Relaxed structures from a DFT study of the (30-35) twin boundary in WC-type MoP

They can include metastable forms and reference structures, such as a clean host or a free molecule. Learned potentials proposed many of the starting structures, and made any amorphous part.

One form of the boundary (52 Mo and 52 P atoms), relaxed in r2SCAN:
104
Lattice="3.2352 0 0 -1.6176 16.9511 0 0 0 28.1378" pbc="T T T"
P 0.809 6.62 0.158
Mo 0.809 15.494 0.294
P 0.809 13.045 0.607
Mo 2.426 4.977 0.92
P 2.426 2.552 1.081
Mo -0.809 11.337 1.43
P -0.809 8.891 1.734
Mo 0.809 0.843 1.834
P -0.809 15.33 2.128
Mo 0.809 7.237 2.474
P 0.809 4.902 2.939
Mo 0.809 13.688 2.957
P 0.809 11.225 3.255
Mo 2.426 3.122 3.417
P 2.426 0.663 3.633
Mo -0.809 9.445 4.154
Mo -0.809 16.009 4.438
Mo 2.426 6.107 4.716
P -0.809 13.684 4.96
P 0.809 7.865 5.237
P 0.809 2.874 5.265
Mo 0.809 11.912 5.48
Mo 2.426 1.069 5.971
P 0.809 4.84 6.203
P -0.809 10.426 6.467
Mo 0.809 14.915 6.595
Mo 2.426 8.137 7.058
P -0.809 16.613 7.229
P 2.426 2.721 7.877
P 0.809 13.045 8.206
Mo 0.809 10.476 8.265
P 0.809 6.919 8.625
Mo 0.809 4.36 8.651
Mo -0.809 14.688 9.113
P 0.809 0.403 9.398
Mo 2.426 8.423 9.813
P -0.809 10.807 10.046
Mo 2.426 2.016 10.197
P 2.426 4.487 10.445
Mo 0.809 12.489 10.731
P 0.809 14.905 10.931
Mo 0.809 6.141 11.253
P 0.809 8.524 11.611
Mo -0.809 16.6 11.718
P 0.809 2.11 12.025
Mo -0.809 10.183 12.399
P -0.809 12.613 12.61
Mo 2.426 3.787 12.838
P 2.426 6.221 13.095
Mo 0.809 14.304 13.322
P 0.809 16.735 13.552
Mo 0.809 7.887 13.96
P 0.809 10.331 14.227
Mo 0.809 1.457 14.363
P 0.809 3.906 14.676
Mo -0.809 11.975 14.989
P -0.809 14.4 15.15
Mo 2.426 5.614 15.499
P 2.426 8.06 15.803
Mo 0.809 16.108 15.903
P 2.426 1.621 16.197
Mo 0.809 9.714 16.543
Mo 0.809 3.264 17.026
P 0.809 12.049 17.008
P 0.809 5.726 17.324
Mo -0.809 13.829 17.486
P -0.809 16.288 17.702
Mo 2.426 7.506 18.223
Mo 2.426 0.942 18.507
Mo -0.809 10.844 18.785
P 2.426 3.267 19.029
P 0.809 9.086 19.306
P 0.809 14.077 19.334
Mo 0.809 5.039 19.549
Mo -0.809 15.882 20.04
P 0.809 12.111 20.272
P 2.426 6.525 20.536
Mo 0.809 2.036 20.664
Mo -0.809 8.814 21.127
P 2.426 0.338 21.298
P -0.809 14.23 21.946
P 0.809 3.906 22.275
Mo 0.809 6.475 22.334
P 0.809 10.032 22.694
Mo 0.809 12.591 22.72
Mo 2.426 2.263 23.182
P 0.809 16.548 23.467
Mo -0.809 8.528 23.882
P 2.426 6.144 24.115
Mo -0.809 14.935 24.266
P -0.809 12.464 24.514
Mo 0.809 4.462 24.8
P 0.809 2.046 25
Mo 0.809 10.81 25.322
P 0.809 8.427 25.68
Mo 2.426 0.351 25.787
P 0.809 14.841 26.094
Mo 2.426 6.768 26.468
P 2.426 4.338 26.679
Mo -0.809 13.164 26.907
P -0.809 10.73 27.164
Mo 0.809 2.647 27.391
P 0.809 0.216 27.621
Mo 0.809 9.065 28.029

One form of the boundary (52 Mo and 52 P atoms), relaxed in r2SCAN:
104
Lattice="3.2352 0 0 -1.6176 16.9511 0 0 0 27.6899" pbc="T T T"
Mo 0 15.757 0.162
Mo 1.618 5.237 0.523
P 0 13.307 0.479
P 1.618 2.782 0.798
Mo 1.618 11.667 1.29
P 1.618 9.253 1.513
Mo 0 1.117 1.671
P 1.618 15.63 1.989
Mo 0 7.575 2.203
P 0 5.134 2.341
Mo 0 13.973 2.832
Mo 1.618 3.446 3.099
P 0 11.552 3.182
P 1.618 0.995 3.478
Mo 1.618 9.895 3.93
P 1.618 7.482 4.017
Mo 1.618 16.258 4.392
Mo 0 5.771 4.721
P 1.618 13.852 4.677
P 0 3.408 4.91
Mo 0 12.279 5.646
Mo 1.618 1.766 5.713
P 0 9.673 5.905
P 0 15.669 6.196
P 1.618 5.424 6.447
Mo 1.618 7.916 6.394
Mo 0 0.042 7.338
P 0 2.406 7.497
P 1.618 12.828 7.626
Mo 1.618 10.441 7.665
Mo 1.618 3.982 8.38
P 1.618 6.471 8.478
Mo 0 14.538 8.478
P 1.618 0.079 9.107
Mo 0 8.132 9.137
P 0 10.582 9.441
Mo 0 1.759 9.88
P 0 4.172 10.155
Mo 1.618 12.274 10.155
P 1.618 14.677 10.401
Mo 1.618 5.834 10.894
P 1.618 8.246 11.057
Mo 0 16.31 11.351
P 1.618 1.852 11.683
Mo 0 9.909 11.793
P 0 12.373 12.002
Mo 0 3.519 12.497
P 0 5.948 12.744
Mo 1.618 14.054 12.815
P 1.618 16.484 13.177
Mo 1.618 7.607 13.477
P 1.618 10.03 13.651
Mo 1.618 1.194 14.007
P 1.618 3.644 14.324
Mo 0 11.714 14.368
P 0 14.169 14.643
Mo 0 5.284 15.135
P 0 7.698 15.358
Mo 1.618 15.834 15.516
P 0 1.321 15.834
Mo 1.618 9.376 16.048
P 1.618 11.817 16.186
Mo 1.618 2.978 16.677
Mo 0 13.505 16.943
P 1.618 5.399 17.027
P 0 15.956 17.323
Mo 0 7.056 17.775
P 0 9.469 17.862
Mo 0 0.693 18.237
P 0 3.099 18.522
Mo 1.618 11.18 18.566
P 1.618 13.543 18.755
Mo 1.618 4.672 19.491
Mo 0 15.185 19.558
P 1.618 7.278 19.75
P 1.618 1.282 20.041
Mo 0 9.035 20.239
P 0 11.527 20.292
Mo 1.618 16.909 21.183
P 1.618 14.545 21.342
P 0 4.123 21.471
Mo 0 6.51 21.51
Mo 0 12.969 22.225
Mo 1.618 2.413 22.323
P 0 10.48 22.323
Mo 1.618 8.819 22.982
P 0 16.872 22.952
P 1.618 6.369 23.286
Mo 1.618 15.192 23.725
Mo 0 4.677 24
P 1.618 12.779 24
P 0 2.274 24.246
Mo 0 11.117 24.739
P 0 8.705 24.902
Mo 1.618 0.641 25.196
P 0 15.099 25.528
Mo 1.618 7.042 25.638
P 1.618 4.578 25.847
Mo 1.618 13.432 26.342
P 1.618 11.003 26.589
Mo 0 2.897 26.66
P 0 0.467 27.022
Mo 0 9.344 27.322
P 0 6.921 27.496

One form of the boundary (52 Mo and 52 P atoms), relaxed in r2SCAN:
104
Lattice="3.2352 0 0 -1.6176 16.9511 0 0 0 28.0247" pbc="T T T"
P 1.618 4.591 0.06
Mo 1.618 13.454 0.419
P 1.618 11.027 0.572
Mo 0 2.917 0.878
P 0 0.481 1.229
Mo 0 9.33 1.293
P 0 6.867 1.582
Mo 0 15.789 2.078
P 0 13.333 2.273
Mo 1.618 5.231 2.409
P 1.618 2.774 2.738
Mo 1.618 11.602 2.956
P 1.618 9.157 3.078
Mo 0 1.216 3.585
Mo 0 7.547 3.885
P 1.618 15.728 3.992
P 0 5.225 4.407
Mo 0 13.923 4.692
P 0 11.416 4.775
Mo 1.618 3.472 4.996
Mo 1.618 9.552 5.404
P 0 1.894 5.882
Mo 1.618 6.45 6.045
Mo 1.618 16.443 6.425
P 1.618 14.035 6.488
P 0 8.158 6.657
P 1.618 11.105 7.309
P 1.618 4.515 7.6
Mo 1.618 1.923 7.695
Mo 0 12.841 7.951
P 0 15.536 8.044
Mo 0 6.161 8.532
P 0 8.842 8.814
Mo 1.618 16.916 9.269
P 0 2.323 9.487
Mo 1.618 10.446 9.627
P 1.618 12.945 9.861
Mo 1.618 3.998 10.149
P 1.618 6.408 10.351
Mo 0 14.599 10.651
P 1.618 0.053 11.074
Mo 0 8.098 11.133
P 0 10.556 11.431
Mo 0 1.702 11.864
P 0 4.126 12.027
Mo 1.618 12.235 12.23
P 1.618 14.671 12.508
Mo 1.618 5.805 12.745
P 1.618 8.239 12.96
Mo 0 16.332 13.396
P 1.618 1.823 13.717
Mo 0 9.914 13.765
P 0 12.36 14.073
Mo 0 3.497 14.431
P 0 5.925 14.585
Mo 1.618 14.034 14.89
P 1.618 16.47 15.242
Mo 1.618 7.621 15.305
P 1.618 10.084 15.594
Mo 1.618 1.163 16.091
P 1.618 3.618 16.286
Mo 0 11.72 16.422
P 0 14.177 16.751
Mo 0 5.349 16.969
P 0 7.794 17.09
Mo 1.618 15.735 17.597
Mo 1.618 9.404 17.897
P 0 1.223 18.005
P 1.618 11.726 18.419
Mo 1.618 3.028 18.704
P 1.618 5.536 18.787
Mo 0 13.479 19.009
Mo 0 7.399 19.416
P 1.618 15.057 19.894
Mo 0 10.502 20.057
Mo 0 0.508 20.438
P 0 2.916 20.5
P 1.618 8.793 20.67
P 0 5.846 21.321
P 0 12.436 21.612
Mo 0 15.028 21.707
Mo 1.618 4.11 21.963
P 1.618 1.415 22.057
Mo 1.618 10.79 22.544
P 1.618 8.109 22.827
Mo 0 0.035 23.282
P 1.618 14.628 23.499
Mo 0 6.505 23.639
P 0 4.006 23.874
Mo 0 12.953 24.161
P 0 10.544 24.363
Mo 1.618 2.352 24.663
Mo 1.618 8.853 25.145
P 0 16.898 25.087
P 1.618 6.395 25.443
Mo 1.618 15.249 25.876
P 1.618 12.825 26.039
Mo 0 4.716 26.242
P 0 2.28 26.52
Mo 0 11.146 26.757
P 0 8.712 26.973
Mo 1.618 0.619 27.408
P 0 15.128 27.729
Mo 1.618 7.037 27.777

One form of the boundary (52 Mo and 52 P atoms), relaxed in r2SCAN:
104
Lattice="3.2352 0 0 -1.6176 16.9511 0 0 0 27.7099" pbc="T T T"
Mo -0.809 15.699 0.137
P -0.809 13.283 0.421
Mo 0.809 5.164 0.688
P 0.809 2.701 0.909
Mo 0.809 11.588 1.191
P 0.809 9.133 1.499
Mo 2.426 1.07 1.737
P 0.809 15.596 2.001
Mo 2.426 7.512 2.288
P 2.426 5.07 2.574
Mo -0.809 13.935 2.831
P -0.809 11.47 3.016
Mo 0.809 3.308 3.217
P 0.809 0.973 3.811
Mo 0.809 9.775 3.854
Mo 0.809 16.26 4.306
Mo 0.809 5.949 4.415
P 2.426 7.939 4.727
P 0.809 13.769 4.746
P 2.426 4.21 4.956
Mo -0.809 11.966 5.344
Mo 2.426 1.996 5.583
P 0.809 10.401 6.16
P 0.809 15.216 6.516
Mo 0.809 7.985 6.613
P 0.809 5.491 6.766
Mo -0.809 16.887 7.101
P 0.809 2.382 7.349
P -0.809 12.825 7.822
Mo -0.809 10.216 7.922
Mo 2.426 4.161 8.087
P 2.426 6.85 8.238
Mo 0.809 14.467 8.762
P 2.426 0.033 8.965
Mo 0.809 8.234 9.437
Mo 0.809 1.737 9.742
P 0.809 10.609 9.685
P 0.809 4.232 10.013
Mo -0.809 12.288 10.331
P -0.809 14.696 10.573
Mo 2.426 5.901 10.801
P 2.426 8.308 11.23
Mo 0.809 16.384 11.353
P 2.426 1.872 11.585
Mo 0.809 9.97 12.006
P 0.809 12.406 12.188
Mo 0.809 3.537 12.405
P 0.809 5.972 12.646
Mo -0.809 14.09 12.942
P -0.809 16.526 13.223
Mo 2.426 7.647 13.534
P -0.809 10.108 13.81
Mo 2.426 1.252 13.992
P 2.426 3.668 14.276
Mo 0.809 11.787 14.543
P 0.809 14.25 14.764
Mo 0.809 5.363 15.046
P 0.809 7.818 15.354
Mo -0.809 15.881 15.592
P 0.809 1.355 15.856
Mo -0.809 9.439 16.143
P -0.809 11.881 16.429
Mo 2.426 3.016 16.686
P 2.426 5.481 16.871
Mo 0.809 13.643 17.072
Mo 0.809 7.176 17.709
P 0.809 15.978 17.666
Mo 0.809 0.691 18.161
Mo 0.809 11.002 18.27
P 0.809 3.182 18.601
P -0.809 9.012 18.582
P -0.809 12.741 18.811
Mo 2.426 4.985 19.199
Mo -0.809 14.956 19.438
P 0.809 6.55 20.015
P 0.809 1.735 20.371
Mo 0.809 8.966 20.468
P 0.809 11.46 20.621
Mo 2.426 0.064 20.956
P 0.809 14.569 21.204
P 2.426 4.126 21.677
Mo 2.426 6.735 21.777
Mo -0.809 12.79 21.942
P -0.809 10.101 22.093
Mo 0.809 2.484 22.617
P -0.809 16.919 22.82
Mo 0.809 8.717 23.292
P 0.809 6.342 23.54
Mo 0.809 15.214 23.597
P 0.809 12.719 23.868
Mo 2.426 4.663 24.186
P 2.426 2.255 24.428
Mo -0.809 11.05 24.656
P -0.809 8.643 25.085
Mo 0.809 0.567 25.208
P -0.809 15.079 25.44
Mo 0.809 6.981 25.861
P 0.809 4.545 26.043
Mo 0.809 13.414 26.26
P 0.809 10.979 26.501
Mo 2.426 2.861 26.797
P 2.426 0.425 27.078
Mo -0.809 9.304 27.388
P 2.426 6.843 27.665

The cleaved cell (52 Mo and 52 P atoms, net moment 0.4 μB), relaxed in r2SCAN:
104
Lattice="3.2352 0 0 -1.6176 16.9511 0 0 0 40.6899" pbc="T T F"
P 0.001 15.391 6.351
Mo 1.618 16.92 7.195
P 0.001 2.454 7.313
P 1.618 12.758 7.821
Mo 1.618 10.295 7.867
Mo 1.618 3.991 8.287
P 1.618 6.519 8.365
Mo 0.001 14.479 8.6
P 1.618 0.055 8.947
Mo 0.001 8.119 9.276
P 0.001 10.529 9.463
Mo 0.001 1.768 9.727
P 0.001 4.19 10.031
Mo 1.618 12.226 10.246
P 1.618 14.661 10.448
Mo 1.618 5.823 10.83
P 1.618 8.235 11.096
Mo 0.001 16.342 11.281
P 1.618 1.861 11.56
Mo 0.001 9.919 11.851
P 0.001 12.368 12.056
Mo 0.001 3.517 12.406
P 0.001 5.94 12.685
Mo 1.618 14.056 12.838
P 1.618 16.498 13.103
Mo 1.618 7.586 13.483
P 1.618 10.031 13.676
Mo 1.618 1.216 13.936
P 1.618 3.65 14.247
Mo 0.001 11.725 14.403
P 0.001 14.189 14.651
Mo 0.001 5.286 15.085
P 0.001 7.701 15.358
Mo 1.618 15.871 15.48
P 0.001 1.346 15.771
Mo 1.618 9.385 16.05
P 1.618 11.838 16.205
Mo 1.618 2.995 16.624
Mo 0.001 13.529 16.947
P 1.618 5.409 16.988
P 0.001 15.987 17.294
Mo 0.001 7.057 17.76
P 0.001 9.481 17.861
Mo 0.001 0.728 18.197
P 0.001 3.126 18.478
Mo 1.618 11.197 18.566
P 1.618 13.568 18.753
Mo 1.618 4.689 19.456
Mo 0.001 15.219 19.535
P 1.618 7.294 19.735
P 1.618 1.314 20.006
Mo 0.001 9.048 20.226
P 0.001 11.546 20.286
Mo -1.617 16.942 21.153
P 1.618 14.579 21.327
P 0.001 4.143 21.449
Mo 0.001 6.525 21.497
Mo 0.001 12.998 22.207
Mo 1.618 2.439 22.308
P 0.001 10.495 22.301
P 0.001 16.91 22.925
Mo 1.618 8.828 22.961
P 1.618 6.383 23.264
Mo 1.618 15.233 23.707
Mo 0.001 4.699 23.995
P 1.618 12.813 23.976
P 0.001 2.309 24.235
Mo 0.001 11.132 24.703
P 0.001 8.712 24.864
Mo 1.618 0.675 25.176
P 0.001 15.135 25.516
Mo 1.618 7.044 25.624
P 1.618 4.591 25.848
Mo 1.618 13.463 26.311
P 1.618 11.008 26.527
Mo 0.001 2.929 26.667
P 0.001 0.503 27.004
Mo 0.001 9.324 27.272
P 0.001 6.894 27.471
Mo 0.001 15.801 27.835
P 0.001 13.338 28.147
Mo 1.618 5.226 28.244
P 1.618 2.803 28.536
Mo 1.618 11.653 28.876
P 1.618 9.198 29.135
Mo 0.001 1.143 29.327
P 1.618 15.624 29.704
Mo 0.001 7.508 29.858
P 0.001 5.063 30.114
Mo 0.001 13.995 30.485
P 0.001 11.513 30.703
Mo 1.618 3.421 30.899
P 1.618 0.94 31.151
Mo 1.618 9.864 31.485
P 1.618 7.385 31.68
Mo 1.618 16.368 31.968
Mo 0.001 5.694 32.51
P 1.618 13.964 32.502
P 0.001 3.252 32.899
Mo 0.001 12.157 32.918
Mo 1.618 1.537 33.335
P 0.001 9.798 33.469
Mo 1.618 8.03 33.911
P 1.618 5.72 34.339

The cleaved cell (52 Mo and 52 P atoms, net moment 0.9 μB), relaxed in r2SCAN:
104
Lattice="3.2352 0 0 -1.6176 16.9511 0 0 0 40.6899" pbc="T T F"
P 0.001 2.319 6.835
Mo 1.618 16.787 6.84
P 1.618 12.89 7.304
Mo 1.618 10.394 7.352
Mo 1.618 3.889 7.813
P 1.618 6.462 7.884
Mo 0.001 14.531 8.219
P 1.618 0.007 8.45
Mo 0.001 8.092 8.77
P 0.001 10.519 8.962
Mo 0.001 1.717 9.269
P 0.001 4.15 9.554
Mo 1.618 12.221 9.764
P 1.618 14.653 10.017
Mo 1.618 5.793 10.341
P 1.618 8.215 10.587
Mo 0.001 16.353 10.842
P 1.618 1.849 11.103
Mo 0.001 9.91 11.351
P 0.001 12.353 11.568
Mo 0.001 3.505 11.937
P 0.001 5.93 12.202
Mo 1.618 14.041 12.384
P 1.618 16.491 12.652
Mo 1.618 7.574 12.989
P 1.618 10.02 13.18
Mo 1.618 1.217 13.484
P 1.618 3.646 13.787
Mo 0.001 11.717 13.917
P 0.001 14.184 14.19
Mo 0.001 5.281 14.608
P 0.001 7.695 14.87
Mo 1.618 15.863 15.023
P 0.001 1.342 15.314
Mo 1.618 9.376 15.562
P 1.618 11.828 15.721
Mo 1.618 2.99 16.164
P 1.618 5.403 16.514
Mo 0.001 13.517 16.476
P 0.001 15.982 16.836
Mo 0.001 7.049 17.279
P 0.001 9.47 17.376
Mo 0.001 0.724 17.736
P 0.001 3.123 18.016
Mo 1.618 11.186 18.082
P 1.618 13.555 18.282
Mo 1.618 4.689 18.985
Mo 0.001 15.203 19.071
P 1.618 7.282 19.26
P 1.618 1.315 19.548
Mo 0.001 9.036 19.743
P 0.001 11.535 19.802
Mo -1.617 16.941 20.688
P 1.618 14.577 20.856
P 0.001 4.132 20.988
Mo 0.001 6.513 21.028
Mo 0.001 12.989 21.721
Mo 1.618 2.437 21.848
P 0.001 10.484 21.817
Mo 1.618 8.817 22.479
P 0.001 16.908 22.461
P 1.618 6.369 22.795
Mo 1.618 15.23 23.233
Mo 0.001 4.689 23.54
P 1.618 12.808 23.487
P 0.001 2.3 23.782
Mo 0.001 11.124 24.214
P 0.001 8.7 24.382
Mo 1.618 0.67 24.713
P 0.001 15.132 25.038
Mo 1.618 7.032 25.149
P 1.618 4.576 25.402
Mo 1.618 13.455 25.824
P 1.618 11.003 26.035
Mo 0.001 2.918 26.226
P 0.001 0.496 26.544
Mo 0.001 9.32 26.78
P 0.001 6.889 27
Mo 0.001 15.79 27.358
P 0.001 13.333 27.658
Mo 1.618 5.225 27.784
P 1.618 2.796 28.102
Mo 1.618 11.651 28.383
P 1.618 9.2 28.635
Mo 0.001 1.126 28.893
P 1.618 15.61 29.214
Mo 0.001 7.522 29.379
P 0.001 5.088 29.657
Mo 0.001 13.978 29.993
P 0.001 11.512 30.206
Mo 1.618 3.461 30.464
P 1.618 0.995 30.707
Mo 1.618 9.861 30.978
P 1.618 7.432 31.209
Mo 1.618 16.261 31.567
Mo 0.001 5.753 32.03
P 1.618 13.83 32.036
P 0.001 3.338 32.444
Mo 0.001 12.09 32.427
Mo 1.618 1.599 32.924
P 0.001 9.736 32.937
P 0.001 16.266 33.405
Mo 1.618 8.044 33.467
P 1.618 5.751 33.854
